Relaxed structures: amorphous SiO2/HfO2 with an oxide layer of 75% Gd and 25% Y

Each slab has the added oxide between SiO2 below and HfO2 above. Learned potentials melted, quenched and relaxed it. DFT then relaxed only its middle, for up to 12 steps.

A slab (Gd6Hf24O108Si24Y2), relaxed in r2SCAN:
164
Lattice="10.5 0 0 0 10.5 0 0 0 30" pbc="T T F"
O 6.974 1.133 5.479
O 1.548 0.157 5.703
O 4.211 0.313 5.66
O 9.504 0.503 5.669
O 8.792 3.213 5.669
Si 8.408 1.641 6.068
O 10.424 8.464 6.197
Si 5.689 0.572 6.33
O 9.564 5.928 6.317
Si 2.854 0.858 6.375
Si 0.152 10.073 6.363
O 3.076 2.492 6.45
Si 8.686 4.574 6.614
O 7.142 5.053 6.596
O 6.045 9.573 6.824
Si 9.586 7.378 7.094
O 4.683 4.481 7.213
O 8.088 7.968 7.193
O 5.433 1.809 7.366
Si 4.251 2.934 7.512
O 8.391 1.663 7.702
Si 5.97 5.375 7.659
O 5.741 6.997 7.739
Si 6.633 8.383 7.737
O 2.651 0.529 7.986
O 0.504 2.255 8.041
O 0.215 10.229 7.998
O 9.149 4.119 8.108
Si 9.465 2.589 8.504
Si 1.196 0.878 8.619
O 10.138 7.206 8.628
O 3.826 2.789 9.052
O 6.43 4.784 9.095
O 6.766 9.087 9.179
O 9.308 2.259 10.042
O 1.273 0.669 10.214
Si 10.41 7.256 10.232
O 7.092 0.803 10.476
Si 6.351 9.859 10.522
Si 3.631 3.218 10.611
O 0.815 8.542 10.618
Si 6.325 4.812 10.705
O 9.399 10.206 10.705
O 2.173 3.89 10.828
O 0.736 6 10.821
O 4.834 10.272 10.808
Si 8.608 1.066 10.87
O 8.964 7.276 11.002
O 4.839 4.252 11.084
Si 0.481 10.051 11.139
O 7.543 3.883 11.191
O 6.57 6.257 11.428
O 3.696 2.035 11.721
Si 1.09 4.708 11.744
O 6.898 8.879 11.7
Si 7.609 7.446 11.849
O 10.131 3.99 11.967
Si 4.336 0.548 12.185
O 8.655 1.778 12.346
Si 8.665 3.451 12.276
O 0.54 10.29 12.686
O 3.248 10.119 12.829
O 5.525 1.007 13.183
O 1.674 4.892 13.239
O 7.923 7.311 13.478
O 8.031 3.719 13.71
Gd 1.807 9.401 14.194
Gd 7.33 1.487 14.278
Gd 3.733 3.518 14.273
O 4.805 5.628 14.251
O 8.165 9.938 14.356
Si 8.612 8.436 14.586
O 2.643 7.388 14.69
O 10.194 8.07 14.699
Y 7.077 5.341 14.823
O 5.801 3.171 15.142
Gd 0.657 6.023 15.088
Si 3.756 6.365 15.257
O 9.179 5.287 15.589
O 3.358 10.051 15.627
O 2.805 5.095 15.73
O 2.735 2.447 15.915
O 7.758 7.916 15.954
O 8.005 1.975 16.529
O 4.632 6.984 16.515
O 0.692 0.6 16.776
Y 4.963 9.264 16.82
Hf 2.666 0.769 17.014
O 6.758 5.178 16.953
O 5.203 0.951 17.087
Hf 6.026 2.708 17.077
O 0.785 5.768 17.428
Si 8.167 8.266 17.521
Gd 2.243 3.941 17.627
O 8.658 9.781 17.638
Hf 9.526 1.121 17.656
O 4.515 4.08 17.656
Gd 8.844 4.801 17.691
Hf 5.29 5.78 18.224
O 9.057 7.096 18.166
O 3.32 9.528 18.158
O 10.353 3.041 18.267
O 6.669 8.198 18.358
O 2.901 1.96 18.667
O 7.125 3.204 18.721
O 3.642 6.848 19.064
O 0.554 8.597 19.073
Hf 0.505 6.601 19.191
O 9.849 0.869 19.656
O 7 5.824 19.723
O 1.804 4.9 19.815
O 9.756 5.191 19.854
Hf 3.332 8.883 20.04
O 4.867 4.846 20.128
Hf 10.419 3.34 20.312
Hf 6.984 7.68 20.318
O 4.555 10.379 20.306
Hf 3.408 1.44 20.5
Hf 6.679 3.798 20.503
Hf 0.013 9.742 20.497
O 1.947 10.318 20.62
Hf 3.288 5.768 20.778
O 1.892 7.416 20.95
O 8.787 8.212 20.916
O 1.642 2.517 21.042
O 5.168 2.509 20.996
O 8.578 2.94 21.003
O 5.072 7.724 20.984
O 3.418 3.991 22.602
O 6.929 3.989 22.605
O 10.425 3.991 22.605
O 3.421 9.239 22.597
O 6.929 9.239 22.599
O 10.424 9.239 22.598
O 3.42 1.462 22.797
O 6.926 1.461 22.794
O 10.422 1.463 22.799
O 3.424 6.711 22.797
O 6.922 6.709 22.793
O 10.421 6.71 22.798
Hf 1.671 2.578 23.088
Hf 5.172 2.576 23.081
Hf 8.674 2.58 23.086
Hf 1.671 7.825 23.079
Hf 5.173 7.826 23.082
Hf 8.672 7.827 23.08
Hf 3.421 5.239 24.189
Hf 6.922 5.242 24.188
Hf 10.421 5.24 24.191
Hf 3.421 10.487 24.184
Hf 6.924 10.49 24.184
Hf 10.422 10.487 24.185
O 1.671 1.133 24.614
O 5.173 1.135 24.607
O 8.672 1.137 24.613
O 1.674 3.943 24.565
O 5.169 3.944 24.553
O 8.677 3.945 24.563
O 1.671 6.387 24.612
O 5.174 6.387 24.615
O 8.668 6.388 24.611
O 1.674 9.19 24.554
O 5.173 9.194 24.552
O 8.675 9.194 24.555

A slab (Gd6Hf24O108Si24Y2), relaxed in r2SCAN:
164
Lattice="10.5 0 0 0 10.5 0 0 0 29" pbc="T T F"
O 3.003 5.303 5.114
O 2.218 7.992 5.147
O 0.328 6.162 5.347
O 0.389 10.054 5.384
O 3.007 0.001 5.677
O 3.948 2.685 5.668
Si 1.937 6.441 5.652
O 8.006 0.011 5.805
O 5.602 4.932 5.894
O 9.13 8.247 5.873
Si 1.809 9.397 5.91
Si 4.059 4.326 5.96
O 8.254 5.712 6.112
Si 9.542 6.713 6.225
Si 9.46 9.825 6.168
Si 3.913 1.186 6.386
O 5.473 0.71 6.542
Si 6.841 5.403 6.891
Si 6.946 0.243 7.048
O 2.064 6.485 7.277
O 3.537 4.511 7.441
O 1.465 8.93 7.472
O 6.519 6.773 7.715
O 9.767 10.467 7.658
O 3.166 1.264 7.832
O 10.076 6.903 7.752
O 7.048 4.171 7.947
O 6.835 9.361 7.919
O 7.665 1.368 8
Si 1.074 7.456 8.113
Si 9.141 1.09 8.674
Si 6.793 7.977 8.774
O 10.055 2.446 8.91
Si 3.446 4.315 9.032
Si 3.513 0.522 9.231
O 2.165 3.353 9.279
O 3.433 9.378 9.271
O 4.948 3.896 9.526
Si 6.555 4.184 9.523
O 5.09 0.841 9.642
O 0.983 7.31 9.73
O 8.073 7.792 9.738
O 5.52 7.978 9.8
Si 0.641 3.189 9.852
O 0.107 4.725 9.94
O 3.155 5.633 9.919
O 9.19 0.42 10.126
O 7.068 5.519 10.338
O 2.549 1.029 10.359
O 7.192 3.006 10.433
Si 4.21 8.607 10.473
Si 0.385 6.122 10.686
Si 7.914 6.772 11.011
Si 5.608 0.465 11.129
O 0.661 2.417 11.287
O 7.043 10.272 11.299
O 3.409 7.62 11.437
Si 3.085 6.016 11.509
O 9.473 6.413 11.475
Si 8.579 0.335 11.595
O 4.583 9.781 11.615
Si 1.903 1.44 11.799
O 1.468 5.92 11.901
Si 6.994 2.717 12.03
O 5.619 1.742 12.135
O 8.283 1.785 12.34
O 7.214 7.311 12.34
O 4.05 5.199 12.46
O 1.62 0.078 12.578
O 2.895 2.354 12.644
O 9.275 9.829 12.583
O 6.566 3.884 13.015
Y 4.329 3.29 13.748
Gd 6.003 6.042 13.771
Gd 3.613 9.657 13.839
Gd 7.621 9.273 14.106
O 4.598 7.608 14.199
Gd 10.026 5.937 14.265
Gd 0.389 9.979 14.402
O 2.09 8.354 14.608
O 9.607 8.033 14.749
O 5.614 10.171 14.802
O 8.793 0.397 15.032
O 7.802 5.977 15.036
O 2.344 0.6 15.133
O 4.376 5.097 15.232
O 1.483 5.768 15.22
Hf 3.195 6.964 15.572
O 4.12 2.384 15.822
O 9.749 4.525 15.977
O 1.682 3.088 16.12
Si 2.619 1.776 16.194
O 6.715 3.49 16.214
O 7.42 8.807 16.3
Y 8.2 1.787 16.564
O 0.372 9.546 16.585
Hf 5.685 9.591 16.744
Hf 9.36 8.23 16.775
O 4.194 8.29 16.799
Hf 4.892 4.092 16.934
Hf 7.908 5.059 16.877
Hf 1.035 4.773 16.989
O 6.327 0.951 17.502
O 2.78 5.936 17.494
O 0.104 6.653 17.527
O 2.44 1.123 17.723
O 6.031 5.52 17.658
O 8.232 6.876 17.83
O 9.839 1.198 17.904
O 8.627 3.614 18.234
Hf 0.817 10.2 18.383
O 3.934 3.456 18.517
O 9.702 8.911 18.802
O 6.042 9.27 18.835
O 1.003 3.515 18.856
O 2.13 8.857 18.955
Hf 2.66 7.028 19.259
Gd 6.298 7.095 19.25
Hf 9.759 2.453 19.418
Hf 9.722 7.024 19.443
Hf 6.221 0.622 19.458
Hf 2.702 2.307 19.456
O 0.963 1.086 19.97
O 4.358 1.083 19.974
O 8.054 1.16 19.98
O 0.992 6.22 19.981
O 4.372 6.399 19.961
O 8.086 6.143 20.085
O 2.73 2.3 21.623
O 6.227 2.301 21.62
O 9.728 2.302 21.62
O 2.73 7.548 21.607
O 9.737 7.548 21.604
O 6.234 7.551 21.606
O 2.733 5.018 21.806
O 6.232 5.021 21.799
O 9.732 5.021 21.804
O 2.731 10.273 21.811
O 6.23 10.275 21.815
O 9.733 10.274 21.808
Hf 0.982 0.889 22.102
Hf 4.481 0.89 22.107
Hf 7.982 0.89 22.104
Hf 0.983 6.136 22.087
Hf 4.482 6.137 22.085
Hf 7.982 6.139 22.085
Hf 2.732 3.553 23.205
Hf 6.231 3.556 23.2
Hf 9.73 3.554 23.202
Hf 2.731 8.797 23.195
Hf 6.232 8.799 23.196
Hf 9.733 8.797 23.192
O 0.977 2.255 23.577
O 4.483 2.258 23.58
O 7.979 2.26 23.576
O 0.982 4.698 23.62
O 4.483 4.702 23.621
O 7.979 4.704 23.619
O 0.981 7.5 23.563
O 4.485 7.505 23.558
O 7.984 7.506 23.558
O 0.982 9.942 23.624
O 4.478 9.945 23.63
O 7.985 9.946 23.625

A slab (Gd6Hf24O108Si24Y2), relaxed in r2SCAN:
164
Lattice="10.5 0 0 0 10.5 0 0 0 29" pbc="T T F"
O 2.867 2.865 5.249
O 5.545 3.432 5.216
O 0.218 3.483 5.211
O 0.972 0.906 5.347
O 7.656 1.917 5.285
O 0.403 8.743 5.404
O 8.999 10.304 5.404
O 10.279 6.094 5.521
O 8.203 4.44 5.62
Si 1.363 2.436 5.738
Si 7.058 3.302 5.832
O 2.228 7.192 5.934
Si 0.024 10.211 5.926
Si 9.795 4.607 5.971
Si 7.805 0.562 6.149
Si 4.264 2.882 6.095
Si 0.621 7.326 6.144
O 6.435 10.212 6.145
O 4.045 9.175 6.394
O 4.459 1.349 6.624
Si 3.308 7.849 6.943
Si 5.028 10.358 6.927
O 4.31 6.599 7.233
O 1.403 2.57 7.359
O 6.815 3.069 7.403
O 4.238 3.925 7.352
O 10.083 4.404 7.583
O 0.079 10.281 7.563
O 8.265 0.832 7.694
O 0.199 7.421 7.729
O 2.075 5.135 7.764
Si 3.682 5.298 7.986
Si 1.043 3.939 8.159
O 2.537 8.238 8.331
O 5.268 10.115 8.507
Si 9.358 0.05 8.615
Si 7.118 3.093 8.994
Si 1.099 7.84 9.005
O 8.521 9.167 8.975
O 8.652 3.16 9.488
O 6.532 4.498 9.489
O 4.211 5.579 9.499
O 6.488 1.747 9.645
O 0.79 3.426 9.657
O 9.93 0.96 9.832
O 6.518 7.162 9.791
Si 5.723 0.336 9.912
Si 5.731 5.732 10.129
O 0.72 6.643 10.124
Si 7.538 8.424 10.079
O 0.517 8.969 10.124
Si 9.981 2.608 10.191
O 6.658 9.688 10.633
O 4.488 0.738 10.849
Si 10.381 7.71 11.087
O 8.701 7.795 11.076
O 5.615 5.472 11.71
O 10.084 2.567 11.763
O 4.332 3.152 12.074
Si 4.001 1.554 12.196
Y 0.235 0.49 12.441
O 2.451 1.078 12.398
O 8.855 5.126 12.559
O 0.114 7.788 12.662
Si 5.133 4.373 12.819
Y 8.675 3.168 13.426
O 4.795 0.947 13.483
O 8.958 0.932 13.459
Hf 8.862 6.756 13.513
O 6.367 3.836 13.749
O 3.581 7.875 13.672
O 4.131 5.19 13.822
Gd 3.17 9.941 14.045
O 7.004 7.04 14.337
O 0.936 10.117 14.425
Si 3.458 6.54 14.523
O 10.36 2.956 14.767
O 8.944 8.57 14.789
O 1.895 6.339 14.914
O 9.774 6.093 15.125
Si 7.442 8.252 15.434
Gd 9.715 0.878 15.544
Gd 5.8 1.181 15.55
Gd 0.467 8.126 15.638
O 6.71 9.658 15.593
Gd 0.782 4.59 15.757
Gd 5.947 4.97 15.815
O 4.263 6.482 15.956
O 3.896 10.313 15.972
O 4.619 3.132 16.099
O 7.9 2.27 16.201
O 7.502 7.309 16.788
O 9.728 9.81 17.101
O 2.331 4.682 17.534
O 2.344 8.274 17.475
O 10.459 1.864 17.569
O 7.533 4.708 17.579
O 10.415 7.472 17.642
O 10.06 4.681 17.742
O 5.162 1.179 17.778
O 2.596 1.36 17.776
Hf 3.712 3.041 17.895
O 4.905 4.912 17.899
O 4.836 8.25 17.92
Hf 3.649 10.009 17.9
Hf 8.759 2.947 17.962
Hf 3.614 6.579 17.956
Hf 8.775 6.387 18.063
Si 8.949 10.006 18.48
O 8.061 0.876 18.577
O 7.926 8.836 18.874
Hf 1.095 1.395 19.194
Hf 1.031 8.171 19.19
Hf 0.968 4.716 19.303
Hf 6.26 4.749 19.345
O 2.101 9.973 19.338
Hf 6.234 1.339 19.398
O 2.137 6.491 19.399
Hf 6.151 8.124 19.38
O 2.164 3.094 19.519
O 7.368 3.054 19.468
O 7.354 6.423 19.515
O 4.875 2.965 19.695
O 10.086 10.021 19.68
O 10.103 3.023 19.785
O 10.072 6.424 19.811
O 4.825 6.503 19.787
O 5.132 10.013 19.756
O 0.773 1.243 21.419
O 6.022 1.242 21.418
O 0.775 4.744 21.421
O 6.025 4.744 21.42
O 0.774 8.243 21.419
O 6.024 8.243 21.42
O 3.495 1.241 21.614
O 8.746 1.241 21.613
O 3.495 4.739 21.615
O 8.746 4.74 21.615
O 3.496 8.238 21.615
O 8.746 8.24 21.615
Hf 4.609 2.99 21.903
Hf 9.861 2.989 21.903
Hf 4.611 6.49 21.904
Hf 9.86 6.491 21.903
Hf 4.609 9.99 21.902
Hf 9.86 9.99 21.902
Hf 2.024 1.239 23.003
Hf 7.273 1.239 23.003
Hf 2.024 4.738 23.005
Hf 7.274 4.738 23.005
Hf 2.024 8.237 23.005
Hf 7.274 8.238 23.003
O 0.728 2.992 23.377
O 3.17 2.989 23.428
O 5.978 2.992 23.375
O 8.42 2.988 23.427
O 0.727 6.494 23.379
O 3.169 6.486 23.427
O 5.977 6.493 23.378
O 8.418 6.488 23.427
O 0.728 9.992 23.376
O 3.169 9.988 23.425
O 5.977 9.994 23.376
O 8.419 9.988 23.426

A slab (Gd6Hf24O108Si24Y2), relaxed in r2SCAN:
164
Lattice="10.5 0 0 0 10.5 0 0 0 29" pbc="T T F"
O 1.528 5.65 5.099
O 10.086 7.745 5.198
O 4.692 8.739 5.24
O 2.846 0.21 5.348
O 2.357 2.89 5.3
O 7.409 8.107 5.287
O 0.362 1.265 5.374
O 3.949 4.829 5.724
O 2.122 8.178 5.719
Si 0.961 7.053 5.78
O 8.904 10.155 5.768
Si 1.901 1.433 5.862
Si 2.369 4.428 5.854
Si 8.849 8.543 5.92
Si 3.306 9.261 5.946
O 8.444 2.309 6
O 6.804 4.389 6.013
Si 5.981 8.136 6.05
Si 9.491 1.085 6.22
Si 5.364 5.053 6.494
O 5.612 6.641 6.534
Si 8.04 3.655 6.823
O 9.398 4.539 7.075
O 1.598 4.3 7.309
O 0.579 6.617 7.298
O 6.166 9.104 7.358
O 1.927 1.31 7.495
O 8.875 8.168 7.494
O 3.611 9.394 7.546
O 9.86 1.13 7.807
Si 0.256 5.11 7.813
O 5.057 4.369 7.925
O 7.438 3.297 8.3
Si 4.966 9.235 8.437
Si 0.757 1.27 8.612
O 5.233 0.275 8.911
Si 8.591 8.331 9.047
Si 6.071 3.787 9.065
O 0.017 5.204 9.392
O 7.363 7.329 9.427
O 8.2 9.853 9.407
O 1.3 0.069 9.583
O 0.58 2.516 9.685
O 4.747 8.284 9.705
O 9.87 7.751 9.885
O 5.395 2.639 9.963
O 6.339 4.981 10.137
Si 5.14 1.07 10.28
Si 10.045 6.268 10.51
Si 7.126 6.293 10.633
O 8.988 1.526 10.746
Si 8.086 0.196 10.791
O 3.646 0.89 10.925
Si 2.129 0.168 11.011
O 6.482 0.541 11.149
Si 10.448 2.114 11.154
O 8.609 5.82 11.153
O 0.642 6.197 11.681
Y 4.008 7.926 11.705
O 2.348 9.235 11.653
O 1.095 1.172 11.868
O 6.353 6.916 11.921
O 8.652 9.78 11.966
O 10.065 3.264 12.242
O 4.927 9.195 13.143
Gd 7.106 9.084 13.174
Si 0.69 5.963 13.273
O 1.979 4.977 13.563
O 4.197 6.495 13.596
Si 9.359 3.665 13.658
Gd 6.388 5.522 13.82
O 7.744 3.666 13.863
O 9.894 5.194 13.913
O 0.892 7.355 14.017
Si 3.259 5.489 14.423
O 7.575 7.356 14.443
O 4.337 4.23 14.589
O 4.126 1.536 14.695
O 6.825 0.109 14.823
O 9.86 2.649 14.854
Gd 4.615 9.989 15.054
Si 4.282 2.867 15.527
Y 7.85 1.687 15.757
O 2.698 5.983 15.886
Gd 0.986 1.649 15.958
Gd 1.149 7.72 16.046
O 6.478 5.691 16.077
O 2.444 9.706 16.156
O 9.639 0.47 16.431
O 2.915 2.981 16.42
O 5.666 3.004 16.425
Hf 7.531 7.46 16.368
O 9.516 8.182 16.57
O 5.874 8.65 16.607
O 8.056 3.285 17.743
Hf 6.305 4.511 17.698
O 0.559 3.238 17.768
Gd 2.46 4.659 17.778
O 7.501 0.614 17.932
O 0.554 5.94 17.895
O 4.425 0.559 17.982
O 1.069 0.715 18.022
O 8.012 5.948 17.991
Hf 9.553 9.744 17.994
O 4.548 5.394 18.127
Hf 2.665 9.927 18.146
O 7.79 8.668 18.203
O 1.108 8.623 18.345
Hf 9.578 4.475 18.385
Hf 5.973 9.623 18.406
O 3.948 8.465 18.623
O 5.972 2.978 19.27
O 2.694 2.976 19.431
Hf 7.787 1.871 19.457
Hf 0.841 1.971 19.527
Hf 4.351 1.832 19.593
Hf 4.527 6.8 19.578
Hf 0.685 7.085 19.577
Hf 7.872 7.187 19.651
O 9.565 0.538 19.806
O 9.561 3.071 19.829
O 6.084 8.183 19.837
O 9.591 8.259 19.794
O 2.57 6.093 19.915
O 2.65 0.44 20.041
O 6.267 5.694 20.02
O 9.622 5.717 20.048
O 6.096 0.51 20.073
O 0.87 1.663 21.663
O 4.371 1.661 21.665
O 7.873 1.664 21.664
O 0.873 6.911 21.662
O 4.372 6.911 21.659
O 7.871 6.914 21.662
O 0.875 4.385 21.858
O 4.374 4.385 21.859
O 7.873 4.386 21.857
O 0.878 9.636 21.86
O 4.374 9.635 21.86
O 7.873 9.637 21.858
Hf 2.626 0.25 22.149
Hf 9.626 0.25 22.147
Hf 6.124 0.25 22.149
Hf 2.624 5.5 22.146
Hf 6.124 5.5 22.145
Hf 9.624 5.5 22.144
Hf 0.874 2.913 23.247
Hf 4.374 2.915 23.249
Hf 7.874 2.915 23.247
Hf 0.875 8.163 23.246
Hf 4.373 8.162 23.246
Hf 7.873 8.164 23.246
O 2.622 1.622 23.619
O 6.124 1.621 23.619
O 9.624 1.618 23.619
O 2.626 6.871 23.616
O 6.122 6.87 23.616
O 9.623 6.868 23.616
O 2.624 4.063 23.676
O 6.125 4.062 23.673
O 9.624 4.059 23.67
O 2.624 9.312 23.678
O 6.124 9.311 23.674
O 9.624 9.308 23.67

A slab (Gd6Hf24O108Si24Y2), relaxed in r2SCAN:
164
Lattice="10.5 0 0 0 10.5 0 0 0 29" pbc="T T F"
O 2.196 9.582 5.18
O 3.457 1.497 5.319
O 4.907 9.695 5.338
O 2.229 6.995 5.465
O 3.56 4.339 5.562
O 10.252 8.343 5.695
Si 3.481 10.419 5.75
Si 1.383 8.343 5.898
O 7.583 8.795 5.95
Si 3.714 2.834 6.249
Si 2.72 5.62 6.228
Si 6.082 9.27 6.415
O 9.355 0.16 6.535
O 10.402 2.577 6.459
O 1.267 4.969 6.549
Si 9.071 9.065 6.606
O 5.261 2.635 6.769
O 6.335 0.138 7.23
Si 0.986 3.529 7.223
Si 9.438 1.567 7.315
O 2.467 2.821 7.346
O 5.471 8.047 7.278
O 3.37 10.364 7.39
O 7.912 2.169 7.468
O 3.667 6.087 7.475
O 1.453 8.596 7.504
Si 6.341 1.71 7.585
O 9.073 8.654 8.194
Si 4.519 7.212 8.287
Si 2.511 9.425 8.408
O 0.241 3.894 8.597
O 10.253 1.353 8.709
O 9.43 6.233 8.935
O 5.625 1.733 9.048
O 3.45 8.221 8.998
O 5.344 6.427 9.42
Si 9.054 7.708 9.476
O 1.849 10.355 9.505
Si 10.221 4.982 9.684
Si 0.754 0.98 9.905
O 7.579 7.732 10.154
O 1.557 2.218 10.598
Si 5.684 2.209 10.595
O 0.858 5.779 10.604
Si 6.457 6.655 10.607
O 10.178 8.089 10.592
O 7.269 2.573 10.661
O 9.383 4.121 10.757
O 7.124 5.231 10.891
O 10.369 0.275 11.041
O 4.78 3.472 11.033
Si 7.896 3.873 11.393
O 5.237 0.95 11.575
Si 0.459 7.047 11.569
Gd 3.929 5.237 11.853
O 5.572 7.054 11.888
Si 1.769 2.618 12.184
O 1.865 7.657 12.165
O 2.166 4.12 12.473
Si 10.449 0.458 12.621
O 3.554 9.636 12.571
Si 4.218 0.625 12.787
O 3.027 1.763 12.846
O 9.96 6.766 12.81
O 7.753 3.605 12.936
O 0.461 1.965 12.956
Si 2.267 8.875 13.206
O 9.043 10.489 13.162
O 1.062 9.979 13.366
O 4.514 5.456 13.977
Gd 6.264 7.238 14.037
Si 9.483 5.986 14.168
O 4.756 0.766 14.295
O 10.123 4.514 14.265
O 7.883 5.925 14.34
O 7.185 9.186 14.554
Si 8.442 10.203 14.634
O 2.465 8.35 14.718
Gd 7.754 3.332 15.043
O 7.785 1.098 15.115
Y 3.771 2.857 15.11
O 2.29 4.533 15.623
Y 3.413 6.455 15.556
O 10.067 6.594 15.584
O 9.577 9.675 15.66
O 5.265 7.567 15.945
Gd 1.132 10.269 15.998
Gd 6.005 0.137 16.09
O 2.303 1.7 16.139
O 5.738 2.678 16.052
Hf 0.413 4.687 16.147
O 9.48 3.203 16.347
Gd 9.205 7.676 17.578
O 4.459 0.878 17.67
O 0.857 6.198 17.681
O 7.357 6.444 17.705
O 7.097 9.11 17.666
O 0.369 1.06 17.794
O 7.464 1.202 17.827
O 3.771 6.27 17.772
O 0.834 8.928 17.756
O 3.926 3.489 17.912
O 0.676 3.638 17.985
O 7.467 3.705 18.014
Hf 5.682 7.576 18.005
O 3.852 8.799 17.973
Hf 2.235 2.297 18.119
Hf 5.775 2.449 18.234
Hf 9.176 2.394 18.214
Hf 2.264 7.568 18.471
O 9.321 6.125 19.322
O 2.329 0.819 19.423
Hf 3.957 4.934 19.428
Hf 7.494 5.175 19.359
Hf 0.412 10.227 19.407
Hf 4.125 10.252 19.39
Hf 7.472 10.264 19.375
Hf 0.516 5.029 19.479
O 5.649 6.151 19.514
O 9.252 8.912 19.638
O 9.215 0.907 19.666
O 5.798 0.952 19.738
O 5.743 8.862 19.818
O 2.271 3.589 19.889
O 9.318 3.64 19.851
O 5.662 3.674 19.877
O 2.248 6.147 19.873
O 2.156 8.889 19.953
O 0.489 4.792 21.526
O 3.988 4.791 21.528
O 7.49 4.793 21.527
O 0.488 10.04 21.509
O 3.985 10.039 21.508
O 7.487 10.04 21.51
O 0.49 2.269 21.718
O 3.993 2.267 21.717
O 7.492 2.269 21.719
O 0.489 7.514 21.709
O 3.99 7.514 21.711
O 7.489 7.514 21.71
Hf 2.242 3.383 22.013
Hf 5.741 3.383 22.014
Hf 9.24 3.385 22.013
Hf 2.24 8.631 21.993
Hf 5.74 8.631 21.993
Hf 9.24 8.63 21.993
Hf 0.491 0.794 23.096
Hf 3.991 0.793 23.096
Hf 7.492 0.794 23.098
Hf 0.489 6.05 23.106
Hf 3.989 6.051 23.107
Hf 7.489 6.051 23.108
O 2.241 1.944 23.533
O 5.743 1.943 23.535
O 9.241 1.943 23.535
O 2.238 4.759 23.482
O 5.739 4.759 23.482
O 9.238 4.759 23.482
O 2.238 7.2 23.526
O 5.739 7.201 23.528
O 9.239 7.2 23.528
O 2.241 10.006 23.461
O 5.738 10.005 23.46
O 9.243 10.004 23.461

A slab (Gd6Hf24O108Si24Y2), relaxed in r2SCAN:
164
Lattice="10.5 0 0 0 10.5 0 0 0 29" pbc="T T F"
O 2.8 1.732 5.052
O 3.78 4.45 5.145
O 2.109 9.531 5.285
O 5.702 6.305 5.4
O 2.849 6.98 5.477
Si 3.501 2.99 5.834
Si 4.111 5.93 5.796
O 8.087 7.658 5.871
Si 2.239 0.499 5.983
Si 1.842 8.138 6.126
O 0.204 7.961 6.183
O 4.866 2.257 6.324
O 8.111 5.045 6.273
Si 7.133 6.383 6.272
O 0.777 1.049 6.41
O 9.102 10.183 6.388
Si 9.228 8.556 6.64
O 8.94 2.442 6.697
Si 9.775 1.052 6.997
O 2.535 3.349 7.099
O 3.264 0.193 7.264
Si 8.142 3.76 7.298
O 4.159 5.885 7.42
O 6.579 3.515 7.576
O 2.259 8.384 7.695
Si 5.511 2.351 7.799
O 6.653 6.576 7.815
O 4.837 8.443 7.829
O 8.918 8.432 8.231
Si 3.508 9.333 8.158
Si 5.133 6.892 8.263
O 6.283 1.079 8.444
O 9.939 0.973 8.617
Si 2.794 3.078 8.668
O 8.663 4.085 8.809
O 4.367 2.756 8.868
O 1.909 1.748 9.129
O 2.285 4.307 9.584
Si 8.315 8.544 9.739
O 3.662 9.782 9.677
Si 0.446 1.523 9.827
O 4.74 6.692 9.798
Si 6.941 0.913 9.941
O 7.761 10.043 9.947
O 7.12 7.525 10.193
Si 7.927 3.813 10.25
O 7.933 2.13 10.391
O 6.41 4.155 10.514
O 0.451 2.898 10.773
O 5.641 0.701 10.938
O 9.446 8.272 10.88
O 0.164 0.433 11.02
Si 5.727 7.208 10.978
Si 4.494 10.034 11.036
Si 1.767 3.881 11.081
O 8.88 4.775 11.228
O 5.13 8.632 11.559
O 3.031 3.431 11.94
O 1.045 5.155 11.864
O 3.344 0.033 12.022
O 5.571 6.115 12.158
Y 5.215 3.819 12.314
Si 9.967 5.239 12.3
Si 9.178 8.188 12.49
Si 10.384 0.543 12.613
O 10.003 6.784 12.93
O 7.699 8.071 12.995
O 9.349 1.647 13.162
O 9.934 9.531 13.155
O 1.272 0.867 13.404
O 7.202 3.201 13.413
Si 2.64 10.465 13.451
O 9.729 4.3 13.613
Si 8.724 2.97 13.896
O 2.146 9.01 13.959
Gd 2.062 6.738 14.118
Gd 6.135 6.944 14.129
O 4.665 3.782 14.501
O 3.677 0.475 14.56
O 4.006 7.023 14.804
O 7.351 5.632 15.29
O 6.015 8.841 15.338
O 8.738 3.067 15.519
Gd 3.365 2.349 15.661
Gd 6.509 3.568 15.735
O 1.327 5.468 15.671
Y 0.26 9.609 15.725
Gd 9.489 5.483 15.901
O 9.25 7.794 15.935
Gd 3.799 8.992 15.881
O 1.661 7.952 16.229
O 8.724 10.482 16.245
O 1.55 0.896 16.341
O 5.339 1.737 16.447
Hf 7.58 8.79 16.441
Hf 1.874 6.341 17.517
O 6.393 4.69 17.773
O 6.722 7.523 17.805
O 3.739 7.579 17.757
O 3.455 5.05 17.9
O 0.105 5.292 17.927
O 3.304 2.247 17.958
O 0.037 10.025 18.012
O 6.9 10.078 17.995
O 3.603 10.204 17.953
Hf 8.751 0.817 18.093
Hf 1.589 1.065 18.341
Hf 5.217 1.104 18.325
Hf 5.196 6.275 18.332
O 7.27 2.128 18.42
O 10.187 2.205 18.357
O 1.575 7.731 19.123
Hf 3.353 3.695 19.486
Hf 6.828 3.759 19.486
Hf 0.07 3.956 19.454
O 8.748 7.844 19.468
Hf 3.461 8.854 19.453
Hf 6.93 8.749 19.559
Hf 10.433 8.796 19.588
O 1.666 2.585 19.735
O 5.108 2.561 19.692
O 5.179 7.682 19.838
O 8.668 4.552 19.924
O 8.72 10.384 19.934
O 1.753 5.054 19.987
O 5.186 5.062 19.991
O 1.778 10.218 19.956
O 5.206 10.224 19.97
O 3.454 3.837 21.61
O 6.953 3.836 21.612
O 10.453 3.838 21.613
O 3.454 9.085 21.611
O 6.953 9.086 21.611
O 10.452 9.087 21.61
O 3.454 1.113 21.806
O 6.954 1.113 21.808
O 10.453 1.114 21.807
O 3.454 6.364 21.808
O 6.955 6.363 21.808
O 10.455 6.365 21.804
Hf 1.703 0.001 22.093
Hf 5.204 0 22.095
Hf 8.702 0.002 22.095
Hf 1.703 5.251 22.096
Hf 5.204 5.251 22.096
Hf 8.704 5.25 22.095
Hf 3.454 2.587 23.194
Hf 6.954 2.588 23.196
Hf 10.454 2.587 23.196
Hf 3.454 7.837 23.195
Hf 6.955 7.835 23.195
Hf 10.454 7.836 23.193
O 1.703 1.44 23.618
O 5.204 1.44 23.619
O 8.704 1.442 23.62
O 1.707 3.881 23.568
O 5.2 3.881 23.568
O 8.7 3.883 23.57
O 1.703 6.69 23.62
O 5.205 6.691 23.62
O 8.706 6.69 23.62
O 1.702 9.131 23.566
O 5.203 9.131 23.568
O 8.702 9.131 23.568
